Relaxed structures: Hf4CuS8

One point defect at a time was put into Hf4CuS8: S vacancy (4-fold site); S vacancy (3-fold site); Hf vacancy. The perfect cell has 26 atoms. Its lattice was held, and the atoms relaxed.

Hf4CuS8 (I-4m2), relaxed in r2SCAN (VASP):
{"group": "I-4m2", "cell": {"a": 7.288, "c": 10.306}, "sites": [["Cu", "2a", 0, 0, 0], ["Hf", "8i", 0, 0.2451, 0.3776], ["S", "8i", 0, 0.2444, 0.6224], ["S", "8i", 0, 0.2566, 0.1281]]}

Hf4CuS8 (I-4m2), relaxed in PBEsol (VASP):
{"group": "I-4m2", "cell": {"a": 7.208, "c": 10.194}, "sites": [["Cu", "2a", 0, 0, 0], ["Hf", "8i", 0, 0.245, 0.3776], ["S", "8i", 0, 0.2481, 0.6242], ["S", "8i", 0, 0.2547, 0.1272]]}

A neutral S vacancy (4-fold site) in Hf4CuS8 (I-4m2), 26-atom cell, relaxed in r2SCAN (VASP):
25
Lattice="5.1532 0 5.1532 5.1532 0 -5.1532 0 10.3064 0" pbc="T T T"
S 3.777 3.886 -1.376
S 6.425 6.536 -1.384
Hf 3.82 1.307 -1.333
S 6.359 1.29 -1.317
S 3.864 9.083 -1.289
Hf 6.401 9.099 -1.266
Cu 5.093 5.225 -0.06
Cu 1.093 9.218 1.093
S 3.836 1.29 1.206
Hf 6.395 1.339 1.242
S 1.212 3.922 1.212
Hf 8.982 3.901 1.21
Hf 1.217 6.394 1.217
S 9.02 6.471 1.215
Hf 3.887 9.099 1.248
S 6.376 9.094 1.223
S 8.941 1.364 1.277
S 6.417 3.897 1.264
S 3.769 6.536 1.272
S 6.431 1.364 3.788
Hf 6.363 3.901 3.829
S 3.841 3.952 3.841
S 3.779 9.024 3.779
Hf 3.851 6.481 3.851
S 6.368 6.471 3.867

A neutral S vacancy (4-fold site) in Hf4CuS8 (I-4m2), 26-atom cell, relaxed in PBEsol (VASP):
25
Lattice="5.0971 0 5.0971 5.0971 0 -5.0971 0 10.1942 0" pbc="T T T"
S 3.743 3.849 -1.354
S 6.344 6.464 -1.363
Hf 3.779 1.29 -1.318
S 6.308 1.302 -1.317
S 3.812 8.963 -1.286
Hf 6.336 9.011 -1.256
Cu 5.036 5.17 -0.061
Cu 1.066 9.146 1.066
S 3.78 1.302 1.211
Hf 6.331 1.32 1.234
S 8.868 1.319 1.245
Hf 8.884 3.847 1.192
S 1.218 3.865 1.218
S 6.336 3.862 1.239
Hf 1.196 6.326 1.196
S 8.9 6.41 1.22
S 3.734 6.464 1.247
Hf 3.841 9.011 1.239
S 6.322 8.974 1.225
S 6.342 1.319 3.771
Hf 6.29 3.847 3.787
S 3.777 3.893 3.777
Hf 3.807 6.413 3.807
S 6.317 6.41 3.803
S 3.763 8.95 3.763

A neutral S vacancy (3-fold site) in Hf4CuS8 (I-4m2), 26-atom cell, relaxed in r2SCAN (VASP) (doubtful: the cell's symmetry or starting geometry may have kept it from a lower structure):
25
Lattice="5.1532 0 5.1532 5.1532 0 -5.1532 0 10.3064 0" pbc="T T T"
S 3.86 1.321 -3.833
S 4.004 6.276 -3.849
S 3.775 3.838 -1.378
S 1.32 1.321 -1.294
Hf 3.902 1.258 -1.251
S 6.425 1.283 -1.255
S 6.505 6.465 -1.345
S 3.939 9.038 -1.214
Hf 6.459 9.092 -1.171
S 1.304 6.276 -1.15
Cu 5.03 5.242 -0.124
S 6.311 3.825 1.158
Hf 8.719 3.796 1.244
Hf 6.426 1.206 1.273
S 3.899 1.283 1.272
Hf 1.317 6.763 1.317
S 6.471 8.988 1.318
Hf 3.982 9.092 1.306
S 3.809 6.465 1.351
S 1.369 9.14 1.369
Hf 6.397 3.796 3.566
S 3.918 3.846 3.918
Hf 3.927 6.385 3.927
S 3.878 8.941 3.878
Cu 5.148 0.02 5.148

A neutral S vacancy (3-fold site) in Hf4CuS8 (I-4m2), 26-atom cell, relaxed in PBEsol (VASP):
25
Lattice="5.0971 0 5.0971 5.0971 0 -5.0971 0 10.1942 0" pbc="T T T"
S 3.831 1.299 -3.794
S 3.938 6.227 -3.791
S 3.735 3.805 -1.362
S 1.303 1.299 -1.267
S 6.381 1.287 -1.255
S 6.42 6.388 -1.322
Hf 3.867 1.238 -1.23
S 1.306 6.227 -1.159
S 3.88 8.919 -1.217
Hf 6.391 8.991 -1.152
Cu 4.974 5.178 -0.123
S 6.229 3.777 1.132
Hf 8.632 3.758 1.217
Hf 6.356 1.181 1.259
S 3.842 1.287 1.284
S 3.775 6.388 1.323
Hf 1.3 6.695 1.3
S 6.43 8.864 1.333
Hf 3.945 8.991 1.294
S 1.356 9.066 1.356
Hf 6.314 3.758 3.535
S 3.843 3.787 3.843
S 3.847 8.852 3.847
Hf 3.88 6.32 3.88
Cu 5.095 0.013 5.095

A neutral Hf vacancy in Hf4CuS8 (I-4m2), 26-atom cell, relaxed in r2SCAN (VASP):
25
Lattice="5.1532 0 5.1532 5.1532 0 -5.1532 0 10.3064 0" pbc="T T T"
S 3.825 1.315 -3.816
S 3.934 6.401 -3.781
S 1.337 1.315 -1.329
S 3.814 3.778 -1.339
S 6.428 6.49 -1.344
Hf 3.904 1.241 -1.249
S 6.415 1.24 -1.236
S 1.373 6.401 -1.219
Hf 6.477 8.954 -1.242
S 3.921 9.052 -1.232
Cu 5.094 5.226 -0.059
S 1.243 3.895 1.243
Hf 9.029 4.015 1.176
Hf 1.225 6.418 1.225
S 3.917 1.24 1.262
Hf 6.421 1.255 1.268
S 6.447 3.823 1.294
S 3.81 6.49 1.275
S 1.339 9.02 1.339
Hf 3.911 8.954 1.323
S 6.436 9.042 1.283
S 3.817 9.003 3.817
S 3.917 3.843 3.917
Hf 6.33 4.015 3.876
Cu 5.117 10.294 5.117

A neutral Hf vacancy in Hf4CuS8 (I-4m2), 26-atom cell, relaxed in PBEsol (VASP):
25
Lattice="5.0971 0 5.0971 5.0971 0 -5.0971 0 10.1942 0" pbc="T T T"
S 3.792 1.3 -3.787
S 3.872 6.349 -3.73
S 1.31 1.3 -1.305
S 3.782 3.752 -1.315
S 6.377 6.406 -1.323
Hf 3.859 1.226 -1.238
S 6.361 1.241 -1.242
S 1.368 6.349 -1.225
S 3.862 8.932 -1.236
Hf 6.404 8.859 -1.23
Cu 5.046 5.162 -0.052
S 1.242 3.837 1.242
Hf 8.927 3.965 1.167
Hf 1.214 6.353 1.214
S 3.855 1.241 1.264
Hf 6.349 1.242 1.252
S 6.363 3.793 1.266
S 3.774 6.406 1.28
S 1.313 8.935 1.313
Hf 3.867 8.859 1.306
S 6.382 8.93 1.285
Hf 6.264 3.965 3.83
S 3.787 8.891 3.787
S 3.855 3.798 3.855
Cu 5.064 10.187 5.064
